Relaxed structures from a DFT study of these cases:
- the reaction O-H* + Ru(EtCp)2 → O-Ru(EtCp)* + EtCpH (Ru(EtCp)2 = bis(ethylcyclopentadienyl)ruthenium) at a full inhibitor layer of ethanol (bound by EtOH + OH* → C2H5O* + H2O; 5.9 per nm²), less one molecule per cell, on amorphous HfO2 with 6.7 OH per nm²
- bis(ethylcyclopentadienyl)ruthenium adsorbed on a full inhibitor layer of ethanol (bound by EtOH + OH* → C2H5O* + H2O; 5.9 per nm²), less one molecule per cell, on amorphous HfO2 with 6.7 OH per nm²
- the reaction [C2H5O]* + Ru(EtCp)2 → EtCp* + [C2H5O]Ru(EtCp) (Ru(EtCp)2 = bis(ethylcyclopentadienyl)ruthenium) at a full inhibitor layer of ethanol (bound by EtOH + OH* → C2H5O* + H2O; 5.9 per nm²), less one molecule per cell, on amorphous HfO2 with 6.7 OH per nm²
- the reaction [C2H5O]* + Ru(EtCp)2 → EtCp* + [C2H5O]Ru(EtCp) (Ru(EtCp)2 = bis(ethylcyclopentadienyl)ruthenium) at a full inhibitor layer of ethanol (bound by EtOH + OH* → C2H5O* + H2O; 5.9 per nm²) on amorphous HfO2 with 6.7 OH per nm²
- bis(ethylcyclopentadienyl)ruthenium adsorbed on a full inhibitor layer of ethanol (bound by EtOH + OH* → C2H5O* + H2O; 5.9 per nm²) on amorphous HfO2 with 6.7 OH per nm²
- the reaction O-H* + Ru(EtCp)2 → O-Ru(EtCp)* + EtCpH (Ru(EtCp)2 = bis(ethylcyclopentadienyl)ruthenium) at a full inhibitor layer of ethanol (bound by EtOH + OH* → C2H5O* + H2O; 5.9 per nm²) on amorphous HfO2 with 6.7 OH per nm²

They can include metastable forms and reference structures, such as a clean host or a free molecule. Learned potentials proposed many of the starting structures, and made any amorphous part.

A slab (C28H60Hf28O63Ru), relaxed in r2SCAN+rVV10 with the first 49 atoms held:
180
Lattice="11.0452 0 0 -0.3012 10.8186 0 0 0 32.5" pbc="T T F"
H 3.936 6.808 6
O 4.147 7.473 6.655
H 0.503 1.544 7.021
H 2.618 3.776 7.005
O 1.034 0.885 7.479
O 1.971 3.436 7.627
H 6.892 8.544 7.691
O 1.544 9.102 7.869
O 9.528 8.735 8.066
Hf 3.057 7.979 8.209
H 4.377 10.627 8.22
O 2.018 6.307 8.3
O 4.565 9.685 8.312
O 6.901 8.257 8.61
Hf -0.088 9.996 8.559
O 10.165 4.413 8.75
Hf 2.333 1.742 8.914
O 4.261 1.958 8.916
Hf 1.026 4.792 8.981
H 6.879 6.044 8.958
O 9.872 0.572 9.287
O 6.962 5.309 9.578
O 7.571 2.533 9.751
Hf 8.725 8.243 9.782
O 1.72 0.124 9.932
Hf 5.617 9.168 10.042
O 1.548 3.061 10.13
Hf 8.717 4.309 10.109
O 3.958 7.954 10.117
Hf 5.618 2.347 10.356
O 9.403 6.454 10.389
O 10.53 9.066 10.431
O 5.564 0.263 10.567
Hf 8.797 1.012 10.78
O 7.66 9.826 10.836
O 0.983 5.385 10.872
O 5.046 4.194 10.951
O 6.887 7.56 10.973
O 9.74 2.813 11.216
Hf 6.206 5.764 11.69
O 1.466 8.172 11.661
Hf 0.733 10.249 11.7
Hf -0.152 6.857 11.828
Hf 0.517 3.438 11.92
O 7.726 4.499 11.956
O 4.279 2.079 12.061
O 6.846 1.814 12.203
Hf 3.387 7.977 12.179
O 5.192 9.052 12.168
O 9.965 0.185 12.262
O 4.171 6.123 12.347
O 0.996 1.493 12.35
Hf 5.161 0.297 12.64
O 10.274 5.038 12.574
O 2.786 10.198 12.558
Hf 4.035 3.961 12.813
O 9.403 8.113 12.817
Hf 7.373 8.66 12.767
O 2.067 4.016 13.154
O 6.77 6.86 13.461
O 6.715 10.448 13.488
Hf 7.46 3.156 13.584
O 5.793 4.323 13.618
O 0.439 9.918 13.73
O 0.424 6.859 13.881
Hf 10.773 1.073 13.989
O -0.06 3.16 14.199
O 3.021 8.12 14.245
O 8.846 1.761 14.303
O 4.479 0.022 14.557
Hf 10.26 5.146 14.552
O 8.304 4.709 14.833
Hf 10.155 8.618 14.751
Hf 2.245 10.093 14.753
O 3.849 2.792 14.857
H 5.646 5.083 14.945
O 7.889 8.711 14.931
O 6.499 1.887 14.982
Hf 7.869 0.172 15.143
O 1.537 1.242 15.072
Hf 1.873 3.35 15.119
O 3.226 5.223 15.146
Hf 1.931 6.798 15.341
Hf 7.529 6.61 15.414
O 9.585 10.524 15.385
O 9.561 6.832 15.573
O 0.765 5.042 15.797
O 0.988 8.627 15.847
Hf 4.821 1.455 15.949
O 5.782 5.512 15.857
O 3.299 0.013 16.713
O 6.483 0.093 16.717
Hf 4.178 4.898 16.98
H 4.976 9.268 17.035
H 7.83 2.961 17.12
H 6.705 8.953 17.145
O 2.497 3.538 17.193
O 2.906 6.645 17.228
O 5.12 2.954 17.416
O 7.476 6.92 17.384
C 5.927 9.67 17.4
H 1.702 1.066 17.476
C 2.304 0.194 17.732
H 1.331 10.148 17.712
H 7.326 4.495 17.835
H 9.011 8.248 17.802
H 3.008 8.601 17.838
C 7.439 3.428 18.029
H 0.86 4.507 17.991
H 9.9 5.944 18.134
H 0.899 2.755 18.225
C 1.513 3.662 18.231
C 8.387 7.474 18.288
C 2.85 7.614 18.28
H 0.709 7.772 18.289
C 6.125 2.804 18.434
H 8.966 0.839 18.609
H 6.268 1.737 18.62
O 4.89 5.432 18.703
H 8.162 3.291 18.836
C 9.293 6.423 18.906
C 5.886 9.878 18.892
H 3.673 7.411 18.968
C 1.519 7.569 18.993
C 2.905 0.358 19.11
H 3.643 1.167 19.117
H 7.833 7.986 19.091
H 5.127 10.609 19.161
H 6.848 10.223 19.279
H 5.743 3.259 19.353
H 8.701 5.658 19.409
H 5.629 8.939 19.387
H 3.089 10.26 19.45
C 9.61 0.823 19.477
H 1.351 6.593 19.451
C 2.135 3.859 19.595
H 2.751 4.758 19.614
H 9.962 6.878 19.64
H 5.845 6.979 19.637
H 10.161 2.98 19.74
H 2.115 0.613 19.821
H 6.592 5.405 19.823
C 5.62 5.916 19.786
H 1.484 8.33 19.777
H 2.76 3.013 19.885
H 9.372 9.471 20.033
C 10.245 1.957 20.072
C 9.681 10.487 20.233
H 1.346 3.977 20.341
H 6.057 1.178 20.853
C 4.891 5.715 21.104
H 3.939 6.252 21.115
C -0.034 1.497 21.187
C 10.851 0.077 21.296
H 4.685 4.656 21.277
H 6.569 9.159 21.444
Ru 8.911 1.062 21.532
C 6.74 1.253 21.684
H 7.222 3.441 21.735
H 0.563 2.116 21.839
H 1.062 9.537 21.762
H 5.504 6.086 21.93
H 4.296 10.017 22.039
C 7.353 2.454 22.155
C 0.193 9.984 22.263
C 6.383 9.567 22.44
C 7.167 0.164 22.512
H 10.567 9.154 22.501
H 4.56 8.414 22.732
C 4.891 9.454 22.762
H 6.966 8.96 23.138
H 1.723 0.603 23.327
C 8.166 2.118 23.28
C 8.045 0.711 23.502
C 0.658 10.671 23.54
H 4.673 9.855 23.754
H 8.758 2.806 23.863
H 0.125 0.354 24.035
H 1.092 9.95 24.234
H 8.524 0.146 24.288

A slab (C28H60Hf28O63Ru), relaxed in r2SCAN+rVV10 with the first 49 atoms held:
180
Lattice="11.0452 0 0 -0.3012 10.8186 0 0 0 32.5" pbc="T T F"
H 3.936 6.808 6
O 4.147 7.473 6.655
H 0.503 1.544 7.021
H 2.618 3.776 7.005
O 1.034 0.885 7.479
O 1.971 3.436 7.627
H 6.892 8.544 7.691
O 1.544 9.102 7.869
O 9.528 8.735 8.066
Hf 3.057 7.979 8.209
H 4.377 10.627 8.22
O 2.018 6.307 8.3
O 4.565 9.685 8.312
O 6.901 8.257 8.61
Hf -0.088 9.996 8.559
O 10.165 4.413 8.75
Hf 2.333 1.742 8.914
O 4.261 1.958 8.916
Hf 1.026 4.792 8.981
H 6.879 6.044 8.958
O 9.872 0.572 9.287
O 6.962 5.309 9.578
O 7.571 2.533 9.751
Hf 8.725 8.243 9.782
O 1.72 0.124 9.932
Hf 5.617 9.168 10.042
O 1.548 3.061 10.13
Hf 8.717 4.309 10.109
O 3.958 7.954 10.117
Hf 5.618 2.347 10.356
O 9.403 6.454 10.389
O 10.53 9.066 10.431
O 5.564 0.263 10.567
Hf 8.797 1.012 10.78
O 7.66 9.826 10.836
O 0.983 5.385 10.872
O 5.046 4.194 10.951
O 6.887 7.56 10.973
O 9.74 2.813 11.216
Hf 6.206 5.764 11.69
O 1.466 8.172 11.661
Hf 0.733 10.249 11.7
Hf -0.152 6.857 11.828
Hf 0.517 3.438 11.92
O 7.726 4.499 11.956
O 4.279 2.079 12.061
O 6.846 1.814 12.203
Hf 3.387 7.977 12.179
O 5.192 9.052 12.168
O 9.965 0.184 12.262
O 4.171 6.123 12.349
O 0.995 1.492 12.351
Hf 5.164 0.298 12.639
O 10.272 5.038 12.572
O 2.785 10.198 12.557
Hf 4.036 3.961 12.815
O 9.403 8.113 12.818
Hf 7.373 8.658 12.769
O 2.067 4.01 13.155
O 6.772 6.858 13.464
O 6.717 10.446 13.489
Hf 7.461 3.155 13.585
O 5.793 4.321 13.622
O 0.437 9.917 13.73
O 0.423 6.858 13.877
Hf 10.772 1.072 13.989
O -0.063 3.159 14.198
O 3.024 8.121 14.242
O 8.845 1.758 14.305
Hf 10.258 5.144 14.549
O 4.48 0.023 14.552
O 8.303 4.707 14.837
Hf 10.156 8.616 14.752
Hf 2.244 10.093 14.751
O 3.848 2.792 14.869
O 7.889 8.71 14.935
O 6.5 1.884 14.98
H 5.653 5.081 14.953
Hf 7.869 0.169 15.146
O 1.531 1.241 15.075
Hf 1.87 3.347 15.12
O 3.229 5.216 15.139
Hf 1.934 6.794 15.33
Hf 7.531 6.61 15.422
O 9.586 10.522 15.389
O 9.562 6.829 15.57
O 0.766 5.042 15.791
O 0.991 8.622 15.847
Hf 4.826 1.451 15.95
O 5.786 5.507 15.867
O 3.302 0.016 16.697
O 6.484 0.095 16.723
Hf 4.174 4.886 16.977
H 7.809 2.886 17.148
H 6.65 8.934 17.125
O 2.48 3.539 17.199
O 2.919 6.641 17.207
H 4.934 9.335 17.165
O 5.119 2.947 17.424
O 7.499 6.928 17.393
C 5.932 9.691 17.439
H 1.768 1.106 17.544
C 2.345 0.202 17.749
H 1.34 10.181 17.728
H 9.105 8.174 17.795
H 2.924 8.61 17.768
H 7.374 4.434 17.876
H 0.927 4.624 18.016
H 0.771 2.869 18.14
C 7.443 3.361 18.062
H 9.85 5.814 18.136
C 1.48 3.704 18.219
C 2.859 7.627 18.239
C 8.441 7.442 18.292
H 0.721 7.632 18.347
C 6.102 2.79 18.462
H 6.207 1.724 18.673
O 4.865 5.419 18.71
H 9.59 0.346 18.783
H 8.168 3.186 18.863
C 9.287 6.342 18.911
H 3.731 7.5 18.883
C 6.041 9.902 18.927
C 1.572 7.513 19.02
C 3.017 0.298 19.097
H 3.747 1.113 19.108
H 7.926 7.991 19.095
H 7.042 10.229 19.215
H 3.231 10.189 19.35
H 5.321 10.638 19.283
H 5.72 3.28 19.363
H 8.652 5.624 19.431
H 5.828 8.962 19.441
H 1.497 6.544 19.519
H 5.882 6.982 19.537
C 2.083 3.748 19.605
H 9.996 6.754 19.632
C 10.142 0.381 19.711
H 2.813 4.555 19.679
C 5.565 5.963 19.786
H 1.515 8.3 19.775
H 2.27 0.496 19.869
H 2.577 2.812 19.865
H 6.489 5.389 19.943
H 10.293 2.575 20.131
H 10.222 9.04 20.148
H 1.297 3.935 20.34
C 10.524 1.561 20.419
C 10.345 10.075 20.433
H 3.818 6.523 20.945
H 6.527 1.215 21.116
C 4.745 5.955 21.066
H 4.482 4.935 21.353
H 2.514 9.242 21.477
H 6.638 9.396 21.483
C 0.221 1.161 21.573
C -0.003 10.547 21.594
Ru 9.264 0.346 21.727
C 7.122 0.768 21.897
H 5.315 6.404 21.883
H 9.183 7.859 22.036
C 7.04 10.189 22.093
H 0.655 1.823 22.31
H 7.52 7.364 22.319
C 2.239 9.706 22.425
H 2.649 10.719 22.425
H 0.331 8.705 22.601
C 0.721 9.727 22.618
C 8.468 7.583 22.813
C 7.826 1.469 22.922
H 7.859 2.539 23.051
H 2.724 9.146 23.226
C 7.882 10.012 23.236
H 8.81 6.666 23.293
H 0.495 10.128 23.611
C 8.478 0.499 23.745
C 8.32 8.71 23.83
H 9.268 8.864 24.354
H 9.095 0.71 24.607
H 7.596 8.412 24.598

A slab (C28H60Hf28O63Ru), relaxed in r2SCAN+rVV10 with the first 49 atoms held:
180
Lattice="11.0452 0 0 -0.3012 10.8186 0 0 0 32.5" pbc="T T F"
H 3.936 6.808 6
O 4.147 7.473 6.655
H 0.503 1.544 7.021
H 2.618 3.776 7.005
O 1.034 0.885 7.479
O 1.971 3.436 7.627
H 6.892 8.544 7.691
O 1.544 9.102 7.869
O 9.528 8.735 8.066
Hf 3.057 7.979 8.209
H 4.377 10.627 8.22
O 2.018 6.307 8.3
O 4.565 9.685 8.312
O 6.901 8.257 8.61
Hf -0.088 9.996 8.559
O 10.165 4.413 8.75
Hf 2.333 1.742 8.914
O 4.261 1.958 8.916
Hf 1.026 4.792 8.981
H 6.879 6.044 8.958
O 9.872 0.572 9.287
O 6.962 5.309 9.578
O 7.571 2.533 9.751
Hf 8.725 8.243 9.782
O 1.72 0.124 9.932
Hf 5.617 9.168 10.042
O 1.548 3.061 10.13
Hf 8.717 4.309 10.109
O 3.958 7.954 10.117
Hf 5.618 2.347 10.356
O 9.403 6.454 10.389
O 10.53 9.066 10.431
O 5.564 0.263 10.567
Hf 8.797 1.012 10.78
O 7.66 9.826 10.836
O 0.983 5.385 10.872
O 5.046 4.194 10.951
O 6.887 7.56 10.973
O 9.74 2.813 11.216
Hf 6.206 5.764 11.69
O 1.466 8.172 11.661
Hf 0.733 10.249 11.7
Hf -0.152 6.857 11.828
Hf 0.517 3.438 11.92
O 7.726 4.499 11.956
O 4.279 2.079 12.061
O 6.846 1.814 12.203
Hf 3.387 7.977 12.179
O 5.192 9.052 12.168
O 9.965 0.185 12.262
O 4.17 6.123 12.348
O 0.996 1.493 12.35
Hf 5.161 0.297 12.64
O 10.273 5.038 12.573
O 2.786 10.198 12.558
Hf 4.035 3.961 12.813
O 9.403 8.113 12.815
Hf 7.373 8.66 12.767
O 2.066 4.016 13.155
O 6.769 6.86 13.46
O 6.715 10.448 13.487
Hf 7.459 3.156 13.584
O 5.792 4.324 13.618
O 0.439 9.918 13.73
O 0.424 6.859 13.881
Hf 10.774 1.073 13.989
O -0.06 3.16 14.2
O 3.021 8.12 14.245
O 8.846 1.762 14.302
O 4.48 0.023 14.556
Hf 10.259 5.146 14.551
O 8.303 4.709 14.833
Hf 10.154 8.618 14.751
Hf 2.245 10.093 14.754
O 3.848 2.793 14.859
H 5.644 5.082 14.947
O 7.89 8.711 14.929
O 6.499 1.889 14.983
Hf 7.87 0.173 15.142
O 1.537 1.242 15.072
Hf 1.873 3.351 15.121
O 3.225 5.223 15.148
Hf 1.93 6.799 15.342
Hf 7.527 6.608 15.412
O 9.585 10.524 15.385
O 9.559 6.831 15.57
O 0.763 5.042 15.797
O 0.987 8.627 15.848
Hf 4.822 1.455 15.95
O 5.78 5.51 15.859
O 3.3 0.013 16.712
O 6.485 0.095 16.716
Hf 4.175 4.899 16.983
H 4.986 9.261 17.021
H 7.823 2.95 17.139
H 6.717 8.954 17.129
O 2.492 3.541 17.196
O 2.904 6.647 17.23
O 5.113 2.951 17.421
O 7.477 6.921 17.382
C 5.935 9.666 17.389
H 1.708 1.074 17.477
C 2.308 0.2 17.734
H 1.331 10.157 17.717
H 7.316 4.486 17.847
H 9.035 8.225 17.787
H 3.001 8.609 17.824
C 7.428 3.419 18.045
H 0.862 4.52 17.997
H 9.88 5.898 18.104
H 0.889 2.767 18.228
C 1.509 3.67 18.235
C 8.404 7.461 18.279
C 2.856 7.624 18.276
H 0.715 7.77 18.319
C 6.111 2.798 18.445
H 8.964 0.876 18.595
H 6.25 1.73 18.632
O 4.891 5.433 18.705
H 8.147 3.284 18.856
C 9.298 6.394 18.885
C 5.894 9.858 18.883
H 3.692 7.433 18.951
C 1.537 7.578 19.011
C 2.914 0.365 19.108
H 3.657 1.169 19.109
H 7.867 7.981 19.087
H 5.129 10.581 19.16
H 6.853 10.204 19.275
H 5.725 3.254 19.362
H 8.698 5.645 19.403
H 5.642 8.911 19.365
C 9.617 0.842 19.456
H 1.382 6.604 19.481
H 3.093 10.266 19.451
C 2.134 3.859 19.599
H 2.755 4.755 19.622
H 9.992 6.836 19.603
H 5.914 6.96 19.593
H 2.128 0.63 19.82
H 10.146 2.998 19.781
C 5.629 5.918 19.782
H 1.51 8.345 19.79
H 2.753 3.009 19.886
H 6.571 5.357 19.855
H 9.392 9.478 19.947
C 10.244 1.966 20.081
C 9.703 10.486 20.176
H 1.347 3.979 20.347
H 6.066 1.085 20.886
C 4.874 5.807 21.095
H 3.951 6.392 21.073
C 10.871 0.055 21.25
C -0.029 1.48 21.182
H 4.613 4.768 21.307
Ru 8.93 1.02 21.517
H 6.389 9.152 21.455
H 10.458 8.067 21.574
C 6.761 1.176 21.707
H 7.222 3.37 21.733
H 1.242 9.758 21.788
H 0.564 2.078 21.858
H 5.496 6.178 21.914
C 7.367 2.388 22.16
C 0.247 9.972 22.202
C 7.223 0.095 22.53
C 10.573 8.66 22.484
C 6.434 9.5 22.489
H 4.321 9.982 22.612
H 9.576 8.85 22.885
H 7.152 8.856 23.005
H 4.705 8.33 23.11
C 5.053 9.364 23.136
H 0.42 10.514 23.136
H 0.084 8.056 23.202
C 8.21 2.068 23.27
C 8.117 0.659 23.499
H 8.816 2.765 23.829
H 5.078 9.691 24.177
H 8.634 0.103 24.269

A slab (C26H56Hf28O63Ru), relaxed in r2SCAN+rVV10 with the first 49 atoms held:
174
Lattice="11.0452 0 0 -0.3012 10.8186 0 0 0 32.5" pbc="T T F"
H 3.936 6.808 6
O 4.147 7.473 6.655
H 0.503 1.544 7.021
H 2.618 3.776 7.005
O 1.034 0.885 7.479
O 1.971 3.436 7.627
H 6.892 8.544 7.691
O 1.544 9.102 7.869
O 9.528 8.735 8.066
Hf 3.057 7.979 8.209
H 4.377 10.627 8.22
O 2.018 6.307 8.3
O 4.565 9.685 8.312
O 6.901 8.257 8.61
Hf -0.088 9.996 8.559
O 10.165 4.413 8.75
Hf 2.333 1.742 8.914
O 4.261 1.958 8.916
Hf 1.026 4.792 8.981
H 6.879 6.044 8.958
O 9.872 0.572 9.287
O 6.962 5.309 9.578
O 7.571 2.533 9.751
Hf 8.725 8.243 9.782
O 1.72 0.124 9.932
Hf 5.617 9.168 10.042
O 1.548 3.061 10.13
Hf 8.717 4.309 10.109
O 3.958 7.954 10.117
Hf 5.618 2.347 10.356
O 9.403 6.454 10.389
O 10.53 9.066 10.431
O 5.564 0.263 10.567
Hf 8.797 1.012 10.78
O 7.66 9.826 10.836
O 0.983 5.385 10.872
O 5.046 4.194 10.951
O 6.887 7.56 10.973
O 9.74 2.813 11.216
Hf 6.206 5.764 11.69
O 1.466 8.172 11.661
Hf 0.733 10.249 11.7
Hf -0.152 6.857 11.828
Hf 0.517 3.438 11.92
O 7.726 4.499 11.956
O 4.279 2.079 12.061
O 6.846 1.814 12.203
Hf 3.387 7.977 12.179
O 5.192 9.052 12.168
O 9.975 0.182 12.259
O 1.004 1.494 12.359
O 4.176 6.123 12.353
Hf 5.154 0.295 12.633
O 10.281 5.04 12.586
O 2.788 10.192 12.552
Hf 4.038 3.958 12.817
O 9.406 8.106 12.807
Hf 7.377 8.681 12.753
O 2.068 4.009 13.152
O 6.752 6.882 13.462
O 6.711 10.461 13.479
Hf 7.475 3.151 13.585
O 5.8 4.312 13.617
O 0.449 9.916 13.734
O 0.4 6.872 13.901
Hf 10.788 1.072 13.997
O -0.058 3.16 14.209
O 3.02 8.116 14.245
O 8.858 1.746 14.284
O 4.472 0.05 14.537
Hf 10.243 5.152 14.567
Hf 10.155 8.612 14.749
O 8.294 4.709 14.831
Hf 2.248 10.09 14.766
O 3.857 2.792 14.865
O 7.912 8.745 14.879
O 6.535 1.88 15.013
H 5.681 5.014 14.952
Hf 7.887 0.153 15.138
O 1.546 1.235 15.105
Hf 1.873 3.351 15.12
O 3.222 5.216 15.136
Hf 1.929 6.797 15.345
Hf 7.478 6.652 15.387
O 9.605 10.525 15.387
O 9.513 6.84 15.6
O 0.759 5.042 15.803
Hf 4.845 1.456 15.946
O 5.795 5.468 15.858
O 1 8.63 15.861
O 6.502 0.03 16.723
O 3.101 10.791 16.705
H 7.804 3.17 16.998
Hf 4.177 4.885 16.971
H 5.986 9.982 17.088
O 2.502 3.518 17.186
O 2.897 6.613 17.221
O 7.145 7.32 17.231
O 5.147 2.959 17.413
H 8.484 8.882 17.499
H 2.963 8.573 17.779
C 2.647 0.129 17.904
H 2.087 1.068 17.853
H 7.323 4.623 17.876
C 7.47 3.545 17.968
H 1.606 10.142 17.966
H 0.786 2.776 18.053
H 0.948 4.534 18.095
C 7.944 8.106 18.071
H 9.772 1.461 18.238
C 1.502 3.596 18.212
H 9.596 6.731 18.152
C 2.873 7.597 18.258
C 6.193 2.855 18.396
H 0.734 7.681 18.418
H 6.387 1.792 18.57
H 8.252 3.355 18.709
O 4.858 5.42 18.708
C 8.951 7.274 18.847
H 7.296 8.647 18.777
H 3.749 7.445 18.888
C 3.572 0.123 19.108
C 9.746 0.841 19.122
H 4.249 0.982 19.082
C 1.598 7.516 19.063
H 3.876 10.032 19.129
H 7.598 0.231 19.248
H 5.808 3.278 19.329
H 1.501 6.539 19.545
H 8.441 6.546 19.482
H 5.755 7.071 19.521
H 9.576 7.914 19.476
C 2.106 3.495 19.594
C 8.594 0.194 19.664
H 2.693 2.583 19.705
H 0.828 0.85 19.816
H 2.764 4.345 19.791
H 6.541 5.538 19.85
C 5.557 6.017 19.757
H 1.591 8.285 19.842
H 3.008 0.175 20.044
C 10.86 0.507 19.95
H 1.307 3.484 20.341
H 9.907 4.415 20.655
C 8.683 10.265 20.822
H 7.338 3.644 20.877
H 3.841 6.404 21.02
C 10.093 10.468 20.994
C 4.81 5.9 21.073
H 7.659 8.428 21.088
H 6.07 1.089 21.229
Ru 9.387 1.57 21.156
H 4.632 4.852 21.322
C 9.511 3.738 21.398
C 8.146 3.33 21.518
C 7.794 9.373 21.632
H 5.338 2.615 21.718
H 6.8 9.826 21.697
H 10.701 10.046 21.78
H 5.391 6.351 21.882
C 5.686 1.647 22.086
C 10.248 3.104 22.445
H 4.82 1.118 22.487
C 8.028 2.439 22.633
H 0.26 3.211 22.637
H 9.261 8.508 22.976
C 8.326 9.069 23.026
C 6.767 1.814 23.148
C 9.336 2.306 23.203
H 7.01 0.842 23.589
H 7.613 8.467 23.593
H 8.518 9.991 23.579
H 6.376 2.427 23.969
H 9.587 1.703 24.063

A slab (C26H56Hf28O63Ru), relaxed in r2SCAN+rVV10 with the first 49 atoms held:
174
Lattice="11.0452 0 0 -0.3012 10.8186 0 0 0 32.5" pbc="T T F"
H 3.936 6.808 6
O 4.147 7.473 6.655
H 0.503 1.544 7.021
H 2.618 3.776 7.005
O 1.034 0.885 7.479
O 1.971 3.436 7.627
H 6.892 8.544 7.691
O 1.544 9.102 7.869
O 9.528 8.735 8.066
Hf 3.057 7.979 8.209
H 4.377 10.627 8.22
O 2.018 6.307 8.3
O 4.565 9.685 8.312
O 6.901 8.257 8.61
Hf -0.088 9.996 8.559
O 10.165 4.413 8.75
Hf 2.333 1.742 8.914
O 4.261 1.958 8.916
Hf 1.026 4.792 8.981
H 6.879 6.044 8.958
O 9.872 0.572 9.287
O 6.962 5.309 9.578
O 7.571 2.533 9.751
Hf 8.725 8.243 9.782
O 1.72 0.124 9.932
Hf 5.617 9.168 10.042
O 1.548 3.061 10.13
Hf 8.717 4.309 10.109
O 3.958 7.954 10.117
Hf 5.618 2.347 10.356
O 9.403 6.454 10.389
O 10.53 9.066 10.431
O 5.564 0.263 10.567
Hf 8.797 1.012 10.78
O 7.66 9.826 10.836
O 0.983 5.385 10.872
O 5.046 4.194 10.951
O 6.887 7.56 10.973
O 9.74 2.813 11.216
Hf 6.206 5.764 11.69
O 1.466 8.172 11.661
Hf 0.733 10.249 11.7
Hf -0.152 6.857 11.828
Hf 0.517 3.438 11.92
O 7.726 4.499 11.956
O 4.279 2.079 12.061
O 6.846 1.814 12.203
Hf 3.387 7.977 12.179
O 5.192 9.052 12.168
O 9.97 0.181 12.262
O 0.999 1.494 12.358
O 4.174 6.121 12.354
Hf 5.151 0.295 12.633
O 10.283 5.039 12.589
O 2.786 10.195 12.551
Hf 7.379 8.684 12.749
Hf 4.037 3.958 12.82
O 9.407 8.106 12.804
O 2.067 4.007 13.158
O 6.751 6.883 13.459
O 6.71 10.461 13.475
Hf 7.476 3.148 13.586
O 5.8 4.309 13.621
O 0.447 9.916 13.734
O 0.399 6.873 13.9
Hf 10.786 1.073 13.999
O -0.057 3.162 14.219
O 3.018 8.121 14.24
O 8.859 1.748 14.288
O 4.474 0.043 14.541
Hf 10.249 5.151 14.57
Hf 10.157 8.61 14.748
O 8.297 4.709 14.828
Hf 2.246 10.098 14.766
O 3.856 2.781 14.863
O 7.914 8.746 14.871
O 6.54 1.879 15.02
H 5.691 5.004 14.951
Hf 7.886 0.15 15.134
O 1.542 1.235 15.101
Hf 1.878 3.352 15.131
O 3.229 5.209 15.143
Hf 1.937 6.795 15.337
Hf 7.481 6.652 15.376
O 9.605 10.523 15.395
O 9.512 6.839 15.606
O 0.766 5.048 15.808
Hf 4.845 1.452 15.949
O 5.81 5.463 15.856
O 0.995 8.626 15.862
O 3.371 0.002 16.705
O 6.492 0.001 16.704
H 7.85 3.359 17.044
Hf 4.199 4.897 16.978
H 5.977 9.94 17.04
O 2.527 3.539 17.193
O 2.946 6.657 17.185
O 7.116 7.339 17.217
O 5.171 2.967 17.396
H 8.609 8.76 17.405
H 2.816 8.637 17.652
H 2 1.106 17.794
C 2.567 0.174 17.874
H 1.531 10.182 17.916
C 7.45 3.644 18.02
H 7.218 4.71 17.994
C 7.973 8.101 18.023
H 9.328 1.498 18.105
H 0.767 2.956 18.1
H 1.09 4.69 18.134
C 1.555 3.705 18.241
C 2.981 7.692 18.167
H 9.506 6.606 18.261
H 6.5 1.766 18.429
C 6.226 2.825 18.365
H 10.052 9.864 18.509
H 3.981 7.721 18.599
O 4.83 5.41 18.75
H 7.382 8.776 18.657
H 8.216 3.475 18.781
H 0.928 7.498 18.766
C 8.858 7.222 18.891
C 9.881 1.179 18.976
C 3.44 0.177 19.112
H 4.145 1.015 19.09
C 1.92 7.479 19.222
H 3.715 10.072 19.186
C 10.116 10.694 19.196
H 5.819 3.129 19.332
H 8.245 6.558 19.505
C 2.177 3.549 19.612
H 5.88 6.956 19.563
H 9.48 7.829 19.555
H 6.067 10.523 19.62
H 3.004 4.249 19.744
H 2.056 6.517 19.724
H 2.554 2.538 19.766
C 5.23 6.129 19.88
H 2.83 0.275 20.014
H 1.97 8.271 19.974
C 10.212 1.988 20.109
H 9.947 3.027 20.245
H 1.425 3.753 20.377
H 4.352 6.574 20.37
H 6.872 4.841 20.476
C -0.272 10.7 20.464
C 6.575 10.592 20.571
Ru 8.973 0.337 20.774
C 5.958 5.264 20.895
H 7.402 8.526 20.874
H 0.229 9.858 20.924
C 10.962 1.19 21.035
H 6.55 1.912 21.161
H 5.318 4.445 21.233
C 7.282 9.539 21.23
C 6.973 0.944 21.386
H 6.226 5.867 21.767
H 1.612 1.848 22.122
C 0.552 1.635 22.316
H 0.01 3.742 22.305
C 7.74 0.607 22.544
C 7.828 10.051 22.451
C 10.951 2.863 22.945
H 0.537 0.8 23.022
H 9.15 8.481 22.996
H 9.885 2.697 23.107
H 7.993 1.275 23.355
C 8.562 9.262 23.487
H 0.37 3.099 23.904
H 6.903 7.959 24.001
H 9.272 9.913 24.006
C 7.605 8.629 24.501
H 7.021 9.397 25.011
H 8.148 8.056 25.253
